Relaxed point defects in FeGa7Ni24 (Pm-3m)

Each is one defect in a periodic cell, named by the atoms that it adds and removes. Nearby atoms may have rearranged, and its site needn't be the most stable one. Unless it was free, the lattice is the bulk crystal's, which may come from another functional.

One interstitial H atom (Fe2Ga14HNi48, net moment 23.2 μB), relaxed in r2SCAN with the lattice free:
65
Lattice="-7.078 -7.078 -0.0011 0 7.0769 -7.0769 7.0769 -7.0769 0" pbc="T T T"
Ni -1.754 -5.309 -7.075
Ga -3.528 -3.53 -7.072
Ga 0.006 -3.525 -7.077
Ni -5.307 -1.756 -7.075
Ni -1.749 -1.752 -7.072
Ni 5.326 -1.753 -7.073
Ni 1.771 -1.748 -7.073
Ga -3.523 0.003 -7.077
Fe 0.012 0.009 -7.07
Ga 3.55 0.009 -7.071
Ni -1.745 1.769 -7.073
Ni 1.772 1.769 -7.07
Ga 0.011 3.547 -7.071
Ni 0.007 -8.833 -5.312
Ni -1.754 -7.072 -5.312
Ni -3.529 -5.301 -5.304
Ni -0.019 -5.309 -5.312
H 1.79 -5.29 -5.293
Ni -5.299 -3.531 -5.304
Ni -1.761 -3.528 -5.305
Ni 1.779 -3.498 -5.303
Ni -3.525 -1.763 -5.305
Ni 3.553 -1.755 -5.303
Ni 0.009 -1.748 -5.311
Ni -5.307 -0.021 -5.312
Ni -1.745 0.006 -5.311
Ni 1.772 0.01 -5.311
Ni -3.495 1.776 -5.303
Ni 0.012 1.769 -5.311
Ni -1.752 3.55 -5.303
Ga 0.01 -10.607 -3.533
Ni -1.756 -8.836 -3.531
Ni 1.777 -8.84 -3.53
Ga -3.528 -7.069 -3.533
Ga 0.006 -7.074 -3.528
Ni -5.299 -5.301 -3.534
Ni -1.761 -5.302 -3.53
Ni 1.779 -5.3 -3.501
Ga -3.528 -3.53 -3.533
Ga 0.005 -3.525 -3.528
Ga 3.557 -3.523 -3.526
Ni -1.757 -1.76 -3.532
Ni 1.779 -1.755 -3.53
Ga -3.523 0.002 -3.528
Ga 0.011 0.009 -3.533
Ni -1.752 1.777 -3.53
Ni 0.007 -12.386 -1.759
Ni -1.756 -10.605 -1.761
Ni 1.777 -10.605 -1.766
Ni -3.526 -8.836 -1.761
Ni 0.01 -8.829 -1.754
Ni 3.55 -8.836 -1.762
Ni -5.307 -7.072 -1.759
Ni -1.749 -7.07 -1.754
Ni 1.771 -7.071 -1.75
Ni 5.326 -7.07 -1.756
Ni -3.525 -5.302 -1.766
Ni 0.009 -5.308 -1.75
Ni 3.553 -5.3 -1.757
Ni -1.757 -3.53 -1.762
Ni 1.779 -3.527 -1.757
Ni 0.009 -1.753 -1.756
Ni -5.307 -5.309 -0.024
Ga -3.523 -3.525 0
Fe -0.003 -0.005 -0.008
